Relaxed surfaces of Nb7Ge2N6 (P-6m2)

Miller indices refer to the conventional cell with roughly a = 3.0 Å, c = 23.5 Å. A slab's termination, or an adsorbate's site, needn't be the most stable one. Unless it was free, the lattice is the bulk crystal's, which may come from another functional.

A (0001) slab (2 Ge, 6 N and 7 Nb atoms), relaxed in RPBE:
15
Lattice="3.0132 0 0 -1.5066 2.6095 0 0 0 35.7413" pbc="T T F"
Ge 0 1.74 7.197
Nb 1.507 0.87 9.544
N 0 0 10.934
Nb 0 1.74 12.284
N 0 0 13.695
Nb 1.507 0.87 15.084
N 0 0 16.478
Nb 0 1.74 17.871
N 0 0 19.263
Nb 1.507 0.87 20.657
N 0 0 22.046
Nb 0 1.74 23.457
N 0 0 24.807
Nb 1.507 0.87 26.198
Ge 0 1.74 28.544

A (0001) slab with O added as an adsorbate (8 Ge, 24 N, 28 Nb and 1 O atoms), relaxed in RPBE with the first 32 atoms held:
61
Lattice="6.0265 0 0 -3.0132 5.2191 0 0 0 35.7413" pbc="T T F"
Ge 0 1.74 5.947
Ge 3.013 1.74 5.947
Ge -1.507 4.349 5.947
Ge 1.507 4.349 5.947
Nb 1.507 0.87 8.294
Nb 4.52 0.87 8.294
Nb 0 3.479 8.294
Nb 3.013 3.479 8.294
N 0 0 9.684
N 3.013 0 9.684
N -1.507 2.61 9.684
N 1.507 2.61 9.684
Nb 0 1.74 11.034
Nb 3.013 1.74 11.034
Nb -1.507 4.349 11.034
Nb 1.507 4.349 11.034
N 0 0 12.445
N 3.013 0 12.445
N -1.507 2.61 12.445
N 1.507 2.61 12.445
Nb 1.507 0.87 13.834
Nb 4.52 0.87 13.834
Nb 0 3.479 13.834
Nb 3.013 3.479 13.834
N 0 0 15.228
N 3.013 0 15.228
N -1.507 2.61 15.228
N 1.507 2.61 15.228
Nb 0 1.74 16.621
Nb 3.013 1.74 16.621
Nb -1.507 4.349 16.621
Nb 1.507 4.349 16.621
N 0 0 18.013
N 3.013 0 18.013
N -1.507 2.61 18.013
N 1.507 2.61 18.013
Nb 1.507 0.87 19.408
Nb 4.52 0.87 19.409
Nb 0 3.48 19.408
Nb 3.013 3.48 19.409
N 3.014 0 20.795
N 6.025 0 20.797
N -1.506 2.609 20.795
N 1.506 2.611 20.797
Nb 0.002 1.737 22.206
Nb 3.009 1.742 22.204
Nb 1.504 4.347 22.212
Nb -1.506 4.352 22.203
N -1.51 2.615 23.549
N 2.994 0.018 23.56
N 1.503 2.593 23.573
N -2.99 5.213 23.568
Nb 4.521 0.87 24.911
Nb 0 3.488 24.932
Nb 1.491 0.875 25.043
Nb 3.03 3.47 24.978
Ge 1.437 4.411 27.108
O 1.474 0.879 27.161
Ge 3.295 1.636 27.275
Ge -0.073 2.161 27.381
Ge -2.102 4.192 27.799

A (0001) slab (8 Ge, 24 N and 28 Nb atoms), relaxed in RPBE with the first 32 atoms held:
60
Lattice="6.0265 0 0 -3.0132 5.2191 0 0 0 35.7413" pbc="T T F"
Ge 0 1.74 5.947
Ge 3.013 1.74 5.947
Ge -1.507 4.349 5.947
Ge 1.507 4.349 5.947
Nb 1.507 0.87 8.294
Nb 4.52 0.87 8.294
Nb 0 3.479 8.294
Nb 3.013 3.479 8.294
N 0 0 9.684
N 3.013 0 9.684
N -1.507 2.61 9.684
N 1.507 2.61 9.684
Nb 0 1.74 11.034
Nb 3.013 1.74 11.034
Nb -1.507 4.349 11.034
Nb 1.507 4.349 11.034
N 0 0 12.445
N 3.013 0 12.445
N -1.507 2.61 12.445
N 1.507 2.61 12.445
Nb 1.507 0.87 13.834
Nb 4.52 0.87 13.834
Nb 0 3.479 13.834
Nb 3.013 3.479 13.834
N 0 0 15.228
N 3.013 0 15.228
N -1.507 2.61 15.228
N 1.507 2.61 15.228
Nb 0 1.74 16.621
Nb 3.013 1.74 16.621
Nb -1.507 4.349 16.621
Nb 1.507 4.349 16.621
N 0 0 18.013
N 3.014 0 18.013
N -1.506 2.609 18.013
N 1.507 2.609 18.013
Nb 1.507 0.869 19.408
Nb 4.52 0.869 19.408
Nb 0 3.479 19.408
Nb 3.014 3.479 19.408
N -1.506 2.609 20.797
N 1.507 2.609 20.797
N -3.013 5.219 20.797
N 0 5.218 20.797
Nb 0.001 1.739 22.21
Nb 3.014 1.739 22.21
Nb -1.506 4.349 22.21
Nb 1.507 4.349 22.211
N 0.003 0 23.558
N -1.504 2.609 23.558
N 1.507 2.608 23.561
N 0 5.218 23.56
Nb 4.522 0.87 24.947
Nb 3.015 3.479 24.949
Nb 1.506 0.868 24.959
Nb -0.001 3.479 24.956
Ge -0.002 1.739 27.298
Ge 3.023 1.75 27.297
Ge -1.505 4.347 27.309
Ge 1.516 4.353 27.29
